Relaxed structures from a DFT study of an O vacancy near the interface of monoclinic HfO2(001) on amorphous SiO2

They can include metastable forms and reference structures, such as a clean host or a free molecule. Learned potentials proposed many of the starting structures, and made any amorphous part.

A reaction's end (H2Hf50O177Si39, charge +2), relaxed in r2SCAN:
268
Lattice="11.4649 0 0 0.1224 11.5557 0 0 0 26.6217" pbc="T T T"
O 0.537 4.083 0.032
O 10.498 1.843 0.079
O 2.9 8.65 0.076
O 7.941 8.862 0.102
O 3.46 11.325 0.117
O 1.199 6.736 0.209
O 6.106 4.167 0.289
O 2.779 2.297 0.504
O 9.648 5.29 0.545
O 0.604 9.308 0.5
O 7.464 0.273 0.584
Hf 5.697 11.413 0.619
O 5.492 7.005 0.73
Hf 3.578 6.782 0.898
Hf 10.006 9.015 0.939
Hf 0.78 2.241 1.198
Hf 7.727 4.517 1.202
Hf 9.133 0.803 1.36
Hf 4.695 3.192 1.36
Hf 2.413 10.092 1.543
Hf 0.131 5.585 1.555
Hf 6.816 8.026 1.654
O 1.2 0.32 1.781
O 8.294 2.711 1.782
O 3.591 4.916 1.751
O 5.803 9.746 1.866
O 10.638 7.361 2
O 5.453 1.454 2.356
O 10.136 10.703 2.385
O 0.904 3.779 2.53
O 7.737 6.18 2.452
O 3.28 8.35 2.558
O 10.811 1.756 2.73
O 8.618 8.68 2.7
O 6.288 4.04 2.812
O 1.636 6.27 2.846
O 3.813 10.953 2.869
O 8.137 0.569 3.243
O 3.52 2.856 3.221
O 10.32 5.124 3.233
O 1.231 9.735 3.271
O 5.88 7.598 3.481
Hf 0.224 0.013 3.634
Hf 7.146 2.306 3.634
Hf 2.608 4.63 3.683
Hf 9.485 6.967 3.677
Hf 4.825 9.35 3.749
Hf 3.969 1.081 4.018
Hf 8.709 10.318 4.027
Hf 10.851 3.363 4.13
Hf 6.308 5.704 4.146
Hf 1.741 7.926 4.096
O 1.937 0.797 4.427
O 6.673 10.06 4.404
O 8.842 3.041 4.504
O 4.31 5.402 4.475
O 11.193 7.572 4.574
O 5.872 1.335 5.024
O 10.556 10.549 5.039
O 1.292 3.643 5.098
O 8.206 5.945 5.119
O 3.606 8.254 5.136
O 11.143 1.476 5.339
O 6.587 3.813 5.393
O 2.043 6.086 5.431
O 8.905 8.416 5.375
O 4.417 10.695 5.476
O 3.593 2.075 5.904
O 1.328 8.963 5.936
O 8.314 11.351 5.859
O 10.481 4.381 5.964
O 5.938 6.649 6.034
Hf 6.38 11.002 6.197
Hf 1.587 1.758 6.275
Hf 8.474 4.05 6.335
Hf 10.805 8.628 6.334
Hf 3.911 6.37 6.36
Hf 9.926 0.427 6.695
Hf 5.312 2.782 6.689
Hf 3.037 9.625 6.69
Hf 0.747 5.077 6.777
Hf 7.686 7.35 6.751
O 2.128 11.453 7.047
O 8.944 2.22 7.146
O 6.612 9.194 7.144
O 4.368 4.575 7.153
O 11.268 6.87 7.242
O 6.1 0.992 7.668
O 1.639 3.379 7.718
O 10.875 10.284 7.653
O 8.542 5.659 7.756
O 3.985 7.963 7.766
O 0.081 1.31 7.953
O 7.004 3.586 8.015
O 9.288 8.214 8.046
O 2.411 5.95 8.064
O 4.518 10.442 8.357
O 8.765 0.04 8.498
O 4.256 2.525 8.521
O 11.131 4.723 8.633
O 2.043 9.352 8.561
O 6.65 6.987 8.671
Hf 7.921 1.842 8.921
H 3.677 10.335 8.867
Hf 1.047 11.151 8.88
Hf 3.287 4.284 8.989
Hf 5.716 8.683 8.976
Hf 10.204 6.523 9.073
Hf 4.668 0.813 9.323
Hf 0.155 2.92 9.377
Hf 7.101 5.148 9.444
Hf 9.36 9.829 9.382
Hf 2.472 7.569 9.482
O 2.702 0.298 9.675
O 7.305 9.557 9.81
O 9.623 2.417 9.875
O 5.088 4.904 9.899
O 0.515 7.126 9.926
O 11.234 10.152 10.195
O 6.532 0.805 10.301
O 2.016 3.213 10.31
O 8.949 5.351 10.392
O 4.433 7.859 10.44
O 0.457 1.006 10.555
O 7.317 3.265 10.561
O 2.85 5.652 10.67
O 9.672 7.913 10.74
H 5.19 10.174 10.724
O 4.299 1.732 11.079
O 8.968 10.974 11.148
O 2.11 8.821 11.17
O 11.242 3.865 11.266
Hf 2.29 1.221 11.564
Hf 9.217 3.616 11.613
O 6.71 6.125 11.556
Hf 4.727 5.851 11.71
Hf 7.107 10.455 11.701
Hf 0.103 8.219 11.751
Hf 6.146 2.184 11.865
Hf 10.761 11.536 11.854
Hf 3.859 9.388 11.983
Hf 1.54 4.596 12.061
O 3.099 11.134 12.264
Hf 8.417 7.008 12.44
O 7.566 8.765 12.448
O 5.025 3.86 12.556
O 1.463 6.84 12.605
O 10.998 9.823 12.703
O 9.665 1.655 12.825
O 7.242 0.666 12.925
O 2.534 2.889 12.86
O 0.759 0.622 13.127
O 7.628 3.064 13.079
O 9.346 4.939 13.1
O 4.004 7.655 13.065
O 5.47 10.507 13.091
O 10.493 7.053 13.193
O 3.269 5.345 13.326
O 4.772 1.58 13.602
Si 3.979 3.095 13.589
Si 8.284 1.706 13.7
O 0.455 4.744 13.675
Si 2.697 6.837 13.654
Si 10.579 5.564 13.98
Si 5.042 0.041 14.271
O 1.624 9.797 14.258
O 8.108 6.923 14.399
Si 0.869 11.274 14.472
O 10.81 11.044 15.019
O 3.847 3.45 15.108
O 2.278 7.38 15.114
O 3.934 10.989 15.073
O 8.225 1.673 15.314
O 6.148 0.257 15.404
O 8.957 9.156 15.534
O 10.395 5.377 15.57
Si 1.603 8.793 15.564
O 1.557 0.408 15.706
Si 8.257 7.694 15.801
O 11.512 8.668 15.947
Si 10.348 9.816 16.001
Si 6.898 1.392 16.273
Si 2.928 11.118 16.327
O 6.011 2.751 16.425
O 6.789 7.854 16.422
Si 4.611 3.585 16.521
O 4.782 5.172 16.736
O 2.443 9.601 16.701
O 9.099 6.966 17.003
Si 10.292 5.881 17.112
O 10.246 10.398 17.482
O 3.473 0.342 17.553
O 3.568 2.992 17.585
O 0.226 6.564 17.55
O 7.198 0.793 17.735
O 4.596 7.716 17.661
Si 6.106 8.326 17.796
Si 4.247 6.148 17.927
O 6.337 9.915 17.855
O 2.675 5.972 18.147
O 10.034 4.736 18.265
Si 3.112 1.686 18.407
O 1.534 1.666 18.704
Si 7.044 11.074 18.738
Si 1.257 6.379 18.781
Si 10.086 10.603 19.07
O 5.069 5.641 19.221
O 6.695 7.712 19.189
O 8.488 10.68 19.373
O 10.754 0.386 19.484
O 1.4 7.749 19.605
O 4.006 1.703 19.73
Si 10.752 4.407 19.721
O 0.689 5.217 19.747
Si 0.413 1.474 19.869
O 10.788 9.378 19.869
O 5.959 11.342 19.901
O 11.069 2.855 19.981
Si 6.202 6.434 20.05
O 7.453 5.476 20.344
Si 0.766 8.935 20.473
O 1.841 10.159 20.458
Si 4.85 0.759 20.724
O 9.851 4.862 20.988
O 1.213 1.026 21.23
O 5.886 1.687 21.532
O 5.495 6.815 21.47
Si 8.373 5.009 21.587
Si 2.217 11.254 21.608
O 3.827 11.542 21.607
O 5.25 4.179 21.956
O 0.569 8.485 22.025
O 7.78 3.587 22.161
Si 6.278 2.994 22.368
Si 5.049 5.682 22.535
O 8.323 6.163 22.752
O 1.719 10.612 23.039
O 3.55 5.809 23.062
Si 0.759 9.322 23.393
O 6.066 2.494 23.909
O 5.989 5.803 23.854
Si 7.379 6.57 24.018
O 10.785 9.78 23.956
O 10.143 0.686 24.307
O 1.683 4.744 24.34
O 7.115 8.139 24.266
O 11.278 2.966 24.389
Si 3.213 5.179 24.519
O 8.287 10.402 24.478
O 3.535 1.403 24.581
O 1.347 8.383 24.579
O 10.662 5.465 24.752
Si 9.817 10.753 24.778
Si 4.799 2.429 24.879
O 4.093 3.87 24.924
Si 0.325 4.356 25.039
Si 11.108 1.597 25.178
Si 7.28 9.405 25.267
O 8.1 6 25.374
O 1.131 1.048 25.68
O 3.474 6.228 25.671
O 5.945 10.195 25.685
Si 9.663 6.19 25.782
Si 2.765 1.081 25.971
O 10.129 7.699 26.005
Si 1.402 8.215 26.174
O 5.208 1.828 26.359
O 9.98 10.767 26.406

A reaction's end (H2Hf50O177Si39, charge +2), relaxed in r2SCAN:
268
Lattice="11.4649 0 0 0.1224 11.5557 0 0 0 26.6217" pbc="T T T"
O 0.528 4.114 0.037
O 10.482 1.873 0.078
O 2.889 8.682 0.078
O 7.94 8.886 0.107
O 3.445 11.353 0.103
O 1.2 6.762 0.223
O 6.104 4.198 0.287
O 2.766 2.328 0.5
O 0.592 9.338 0.503
O 7.452 0.307 0.578
O 9.647 5.325 0.553
Hf 5.685 11.441 0.622
O 5.492 7.049 0.718
Hf 3.58 6.821 0.892
Hf 9.995 9.055 0.951
Hf 0.767 2.275 1.196
Hf 7.722 4.55 1.205
Hf 9.118 0.835 1.363
Hf 4.687 3.227 1.356
Hf 2.398 10.13 1.541
Hf 0.129 5.62 1.567
Hf 6.817 8.056 1.663
O 1.179 0.351 1.772
O 8.285 2.744 1.785
O 3.587 4.959 1.751
O 5.827 9.788 1.882
O 10.634 7.401 2.007
O 5.447 1.494 2.349
O 10.117 10.741 2.386
O 0.899 3.813 2.531
O 7.736 6.216 2.457
O 3.273 8.388 2.566
O 10.797 1.796 2.725
O 8.606 8.717 2.721
O 6.279 4.079 2.81
O 3.814 10.998 2.827
O 1.629 6.309 2.867
O 8.114 0.601 3.245
O 3.515 2.898 3.211
O 10.318 5.163 3.24
O 1.225 9.775 3.275
O 5.861 7.63 3.474
Hf 0.202 0.048 3.628
Hf 7.13 2.34 3.638
Hf 2.606 4.668 3.682
Hf 9.496 7.014 3.687
Hf 4.819 9.399 3.745
Hf 3.959 1.112 4.005
Hf 10.844 3.401 4.127
Hf 6.31 5.746 4.142
Hf 1.758 7.98 4.116
Hf 8.658 10.36 4.059
O 1.918 0.847 4.411
O 8.837 3.074 4.505
O 4.31 5.434 4.486
O 6.64 10.081 4.461
O 11.217 7.608 4.582
O 5.846 1.38 5.014
O 10.525 10.598 5.034
O 1.284 3.69 5.097
O 8.213 5.971 5.115
O 3.627 8.312 5.169
O 11.126 1.516 5.33
O 6.589 3.862 5.382
O 8.941 8.429 5.384
O 4.375 10.771 5.411
O 2.05 6.131 5.452
O 3.574 2.133 5.887
O 1.353 9.025 5.947
O 8.261 11.39 5.885
O 10.482 4.429 5.963
O 5.949 6.695 6.029
Hf 1.57 1.808 6.256
Hf 8.478 4.087 6.33
Hf 10.842 8.671 6.335
Hf 6.289 11.03 6.277
Hf 3.917 6.426 6.351
Hf 9.886 0.463 6.672
Hf 5.295 2.853 6.655
Hf 7.726 7.358 6.743
Hf 0.743 5.125 6.783
Hf 3.082 9.714 6.752
O 2.119 11.502 7.033
O 8.945 2.268 7.144
O 6.773 9.189 7.108
O 4.376 4.651 7.178
O 11.272 6.918 7.269
O 6.16 1.153 7.616
O 10.835 10.333 7.633
O 1.633 3.43 7.717
O 8.565 5.693 7.778
O 3.977 7.996 7.785
O 0.068 1.353 7.935
O 7.004 3.669 8.003
O 2.403 6.007 8.106
O 9.285 8.238 8.098
O 4.8 10.562 8.059
O 8.715 0.067 8.494
O 4.228 2.567 8.482
O 11.109 4.75 8.631
O 1.979 9.365 8.561
O 6.607 7.007 8.668
Hf 5.687 8.762 8.811
Hf 1.044 11.19 8.846
Hf 7.88 1.893 8.893
Hf 3.296 4.333 8.988
Hf 10.194 6.547 9.092
Hf 4.654 0.799 9.175
Hf 0.143 2.951 9.354
Hf 7.089 5.189 9.433
Hf 9.325 9.888 9.355
Hf 2.447 7.647 9.494
O 2.689 0.349 9.609
O 9.617 2.434 9.861
O 7.159 9.579 9.941
O 5.103 4.877 9.95
O 0.512 7.114 9.966
O 11.181 10.216 10.141
O 6.519 0.815 10.229
O 2.014 3.272 10.31
O 8.912 5.361 10.43
O 4.377 8.356 10.433
O 0.455 1.041 10.536
O 7.299 3.269 10.546
H 4.941 10.582 10.544
O 2.927 5.725 10.723
O 9.662 7.865 10.795
O 4.299 1.705 11.018
H 4.552 11.044 11.023
O 8.979 10.98 11.15
O 11.228 3.889 11.253
O 1.974 8.79 11.255
Hf 2.301 1.24 11.487
Hf 9.201 3.594 11.586
O 6.674 6.162 11.626
Hf 6.143 2.109 11.802
Hf 4.751 5.685 11.816
Hf 11.503 8.126 11.818
Hf 7.232 10.353 11.82
Hf 10.789 11.528 11.823
Hf 1.524 4.579 12.061
Hf 3.653 9.301 12.113
O 3.127 11.162 12.232
Hf 8.43 6.92 12.493
O 5.027 3.776 12.593
O 7.787 8.76 12.642
O 1.453 6.745 12.663
O 11.01 9.801 12.674
O 9.67 1.627 12.814
O 2.525 2.839 12.838
O 7.243 0.627 12.923
O 7.616 3.023 13.038
O 5.476 10.432 13.019
O 0.781 0.555 13.089
O 9.346 4.876 13.125
O 3.994 7.515 13.064
O 10.501 6.977 13.275
O 3.25 5.218 13.396
O 4.759 1.491 13.56
Si 3.956 2.994 13.598
Si 8.286 1.686 13.678
O 0.447 4.637 13.694
Si 2.695 6.712 13.7
Si 10.582 5.464 14.024
O 1.69 9.687 14.2
Si 5.188 11.521 14.222
Si 0.907 11.183 14.411
O 8.105 6.803 14.45
O 3.984 10.86 15.031
O 10.867 10.951 15.002
O 3.818 3.3 15.125
O 2.322 7.296 15.153
O 8.222 1.645 15.292
O 6.159 0.204 15.366
O 9.004 9.066 15.534
O 1.616 0.329 15.624
O 10.41 5.285 15.613
Si 1.648 8.72 15.556
Si 8.278 7.62 15.822
O 0.095 8.596 15.928
Si 10.39 9.738 15.992
Si 6.899 1.341 16.249
Si 2.975 11.058 16.282
O 6.005 2.695 16.417
O 6.812 7.829 16.429
Si 4.6 3.519 16.519
O 4.747 5.116 16.686
O 2.474 9.553 16.679
O 9.112 6.897 17.032
Si 10.306 5.813 17.148
O 3.507 0.317 17.488
O 10.291 10.336 17.466
O 3.576 2.961 17.618
O 0.238 6.506 17.579
O 4.605 7.66 17.639
O 7.204 0.736 17.706
Si 6.105 8.289 17.792
Si 4.26 6.089 17.905
O 6.306 9.882 17.855
O 2.693 5.923 18.172
O 10.047 4.676 18.302
Si 3.12 1.627 18.392
O 1.54 1.589 18.679
Si 7.054 11.028 18.725
Si 1.274 6.324 18.808
Si 10.107 10.548 19.052
O 5.128 5.575 19.167
O 6.7 7.683 19.182
O 8.505 10.618 19.331
O 10.763 0.337 19.473
O 1.415 7.693 19.633
O 4.007 1.617 19.715
Si 10.77 4.352 19.756
O 0.709 5.162 19.774
Si 0.43 1.416 19.86
O 10.808 9.328 19.857
O 6.005 11.313 19.914
O 11.095 2.8 19.997
Si 6.219 6.393 20.031
O 7.482 5.46 20.348
Si 0.779 8.892 20.484
O 1.864 10.107 20.461
Si 4.871 0.715 20.728
O 9.867 4.812 21.02
O 1.242 0.977 21.213
O 5.477 6.783 21.428
O 5.881 1.677 21.527
Si 8.384 4.992 21.604
Si 2.244 11.208 21.608
O 3.855 11.49 21.613
O 5.242 4.168 21.956
O 0.558 8.469 22.039
O 7.773 3.576 22.172
Si 6.27 2.983 22.369
Si 5.045 5.675 22.525
O 8.331 6.16 22.755
O 1.734 10.586 23.039
O 3.548 5.816 23.057
Si 0.75 9.318 23.4
O 5.993 5.819 23.834
O 6.055 2.488 23.908
Si 7.383 6.583 24.016
O 10.783 9.808 23.95
O 10.131 0.712 24.303
O 1.683 4.754 24.346
O 7.117 8.153 24.267
O 11.255 3.001 24.392
Si 3.21 5.2 24.521
O 8.282 10.417 24.476
O 3.518 1.435 24.577
O 1.328 8.383 24.589
O 10.666 5.505 24.758
Si 9.811 10.777 24.777
Si 4.788 2.448 24.88
O 4.101 3.899 24.923
Si 0.318 4.385 25.044
Si 11.089 1.628 25.178
Si 7.276 9.422 25.271
O 8.101 6.019 25.375
O 1.115 1.082 25.673
O 3.47 6.256 25.666
O 5.941 10.211 25.692
Si 9.663 6.223 25.79
Si 2.748 1.112 25.967
O 10.126 7.733 26.013
Si 1.388 8.239 26.186
O 5.196 1.854 26.359
O 9.973 10.795 26.403

A reaction's end (H2Hf50O177Si39, charge +2), relaxed in HSE06:
268
Lattice="11.4649 0 0 0.1224 11.5557 0 0 0 26.6217" pbc="T T T"
O 0.532 4.085 0.038
O 10.505 1.838 0.088
O 2.898 8.654 0.08
O 7.945 8.856 0.093
O 3.465 11.334 0.123
O 1.209 6.743 0.224
O 6.122 4.158 0.304
O 2.786 2.304 0.511
O 9.637 5.295 0.533
O 0.607 9.308 0.505
O 7.468 0.277 0.589
Hf 5.708 11.413 0.61
O 5.487 7.013 0.732
Hf 3.575 6.788 0.896
Hf 10.01 9.015 0.936
Hf 0.787 2.242 1.201
Hf 7.734 4.512 1.218
Hf 9.134 0.805 1.368
Hf 4.699 3.197 1.368
Hf 2.413 10.096 1.548
Hf 0.125 5.59 1.558
Hf 6.814 8.031 1.65
O 1.206 0.324 1.789
O 8.301 2.708 1.797
O 3.6 4.924 1.763
O 5.802 9.75 1.865
O 10.634 7.361 2.005
O 5.452 1.463 2.362
O 10.134 10.706 2.388
O 0.898 3.785 2.533
O 7.733 6.186 2.455
O 3.273 8.354 2.561
O 10.821 1.756 2.731
O 8.618 8.681 2.696
O 6.299 4.039 2.821
O 1.631 6.268 2.851
O 3.813 10.951 2.877
O 8.14 0.568 3.245
O 3.518 2.858 3.218
O 10.312 5.122 3.226
O 1.233 9.738 3.271
O 5.877 7.6 3.473
Hf 0.226 0.013 3.634
Hf 7.148 2.301 3.637
Hf 2.607 4.631 3.681
Hf 9.481 6.966 3.676
Hf 4.824 9.347 3.748
Hf 3.964 1.084 4.019
Hf 8.707 10.316 4.028
Hf 10.849 3.364 4.133
Hf 6.303 5.708 4.149
Hf 1.734 7.926 4.098
O 1.936 0.8 4.431
O 6.672 10.059 4.407
O 8.842 3.041 4.51
O 4.309 5.401 4.483
O 11.189 7.575 4.577
O 5.867 1.337 5.027
O 10.552 10.554 5.04
O 1.286 3.647 5.1
O 8.197 5.951 5.12
O 3.597 8.258 5.136
O 11.147 1.476 5.338
O 6.59 3.811 5.394
O 2.045 6.086 5.43
O 8.909 8.415 5.374
O 4.422 10.689 5.479
O 3.593 2.078 5.899
O 1.326 8.962 5.935
O 8.314 11.352 5.856
O 10.48 4.387 5.957
O 5.935 6.656 6.028
Hf 6.381 11.009 6.19
Hf 1.589 1.762 6.272
Hf 8.476 4.053 6.332
Hf 10.805 8.633 6.332
Hf 3.911 6.375 6.357
Hf 9.923 0.432 6.696
Hf 5.309 2.79 6.69
Hf 3.033 9.629 6.691
Hf 0.744 5.083 6.778
Hf 7.682 7.356 6.751
O 2.126 11.454 7.047
O 8.943 2.223 7.148
O 6.61 9.201 7.148
O 4.367 4.58 7.155
O 11.265 6.874 7.245
O 10.869 10.29 7.65
O 6.093 0.997 7.668
O 1.634 3.384 7.718
O 8.533 5.665 7.753
O 3.979 7.968 7.764
O 0.083 1.311 7.95
O 7.006 3.585 8.01
O 9.289 8.216 8.045
O 2.413 5.952 8.061
O 4.511 10.443 8.37
O 8.762 0.043 8.494
O 4.254 2.53 8.515
O 11.128 4.724 8.623
O 2.047 9.361 8.564
O 6.647 6.991 8.663
Hf 7.917 1.843 8.916
H 3.667 10.337 8.868
Hf 1.044 11.154 8.875
Hf 3.286 4.285 8.984
Hf 5.713 8.684 8.971
Hf 10.201 6.521 9.068
Hf 4.662 0.818 9.32
Hf 0.15 2.922 9.375
Hf 7.095 5.151 9.44
Hf 9.35 9.832 9.383
Hf 2.465 7.57 9.483
O 2.698 0.311 9.667
O 7.297 9.561 9.815
O 9.621 2.417 9.872
O 5.085 4.908 9.897
O 0.511 7.124 9.928
O 11.222 10.167 10.187
O 6.522 0.813 10.301
O 2.008 3.223 10.311
O 8.942 5.345 10.378
O 4.423 7.872 10.436
O 0.46 1.01 10.555
O 7.318 3.265 10.551
O 2.852 5.654 10.666
O 9.675 7.907 10.74
H 5.189 10.175 10.73
O 4.293 1.742 11.07
O 8.965 10.968 11.149
O 2.104 8.806 11.172
O 11.236 3.869 11.253
O 6.707 6.129 11.545
Hf 2.293 1.225 11.559
Hf 9.214 3.615 11.599
Hf 4.725 5.855 11.702
Hf 7.105 10.454 11.707
Hf 0.098 8.209 11.753
Hf 10.762 11.532 11.849
Hf 6.139 2.191 11.86
Hf 3.85 9.385 11.984
Hf 1.534 4.597 12.055
O 3.093 11.129 12.24
Hf 8.408 7.009 12.449
O 7.554 8.764 12.451
O 5.025 3.871 12.55
O 1.458 6.825 12.609
O 11.011 9.821 12.694
O 9.655 1.648 12.82
O 7.23 0.672 12.922
O 2.533 2.893 12.858
O 4 7.637 13.05
O 0.749 0.608 13.132
O 7.631 3.063 13.063
O 9.333 4.947 13.083
O 5.459 10.516 13.092
O 10.485 7.048 13.198
O 3.262 5.331 13.32
O 4.772 1.598 13.586
Si 3.976 3.116 13.583
Si 2.696 6.824 13.649
Si 8.278 1.707 13.692
O 0.438 4.734 13.659
Si 10.567 5.553 13.97
Si 5.037 0.063 14.259
O 1.627 9.789 14.258
O 8.088 6.907 14.401
Si 0.852 11.252 14.47
O 10.799 11.007 15.023
O 3.867 3.456 15.105
O 2.292 7.38 15.104
O 3.916 11.047 15.058
O 8.216 1.681 15.304
O 6.138 0.276 15.396
O 10.388 5.349 15.557
Si 1.627 8.792 15.563
O 8.985 9.099 15.551
O 1.521 0.388 15.713
Si 8.251 7.658 15.81
O 11.548 8.664 15.977
Si 10.36 9.783 16.017
Si 6.897 1.399 16.27
Si 2.916 11.129 16.317
O 6.016 2.758 16.44
O 6.79 7.856 16.432
Si 4.615 3.587 16.525
O 4.773 5.172 16.748
O 2.482 9.598 16.683
O 9.069 6.895 17.004
Si 10.276 5.829 17.104
O 10.234 10.366 17.493
O 3.443 0.348 17.552
O 3.569 2.988 17.579
O 0.197 6.526 17.551
O 7.2 0.783 17.722
O 4.596 7.713 17.664
Si 6.103 8.32 17.804
Si 4.23 6.151 17.931
O 6.341 9.905 17.875
O 2.656 5.987 18.139
O 10.033 4.675 18.247
Si 3.101 1.693 18.406
O 1.527 1.694 18.711
Si 7.047 11.077 18.738
Si 1.231 6.356 18.778
Si 10.082 10.597 19.076
O 5.037 5.644 19.231
O 6.686 7.696 19.192
O 8.488 10.694 19.38
O 10.763 0.378 19.458
O 1.348 7.718 19.613
O 3.997 1.698 19.725
Si 10.741 4.374 19.712
O 0.679 5.18 19.733
Si 0.411 1.463 19.869
O 10.773 9.382 19.894
O 5.965 11.359 19.896
O 11.054 2.831 20.011
Si 6.182 6.424 20.05
O 7.423 5.452 20.332
Si 0.746 8.914 20.485
O 1.84 10.118 20.46
Si 4.841 0.757 20.718
O 9.828 4.854 20.959
O 1.211 0.99 21.217
O 5.861 1.688 21.538
O 5.484 6.812 21.469
Si 8.356 4.997 21.567
Si 2.218 11.223 21.597
O 3.823 11.522 21.586
O 5.25 4.181 21.974
O 0.555 8.47 22.037
O 7.772 3.578 22.152
Si 6.272 2.989 22.371
Si 5.046 5.686 22.541
O 8.312 6.163 22.718
O 1.726 10.59 23.03
O 3.548 5.805 23.07
Si 0.759 9.313 23.396
O 5.992 5.829 23.849
O 6.069 2.485 23.91
Si 7.389 6.585 23.99
O 10.791 9.787 23.958
O 7.133 8.153 24.244
O 10.157 0.687 24.316
O 1.697 4.709 24.348
O 11.265 2.97 24.4
Si 3.217 5.171 24.524
O 8.296 10.409 24.476
O 3.538 1.41 24.588
O 1.344 8.384 24.588
O 10.686 5.475 24.755
Si 9.824 10.756 24.78
Si 4.805 2.429 24.882
O 4.112 3.874 24.926
Si 0.331 4.353 25.045
Si 11.112 1.602 25.189
O 8.122 6.015 25.333
Si 7.291 9.407 25.259
O 1.141 1.071 25.693
O 3.464 6.218 25.676
O 5.958 10.194 25.68
Si 9.671 6.193 25.771
Si 2.777 1.093 25.981
O 10.142 7.695 26.014
Si 1.401 8.216 26.181
O 5.205 1.829 26.362
O 9.98 10.764 26.406
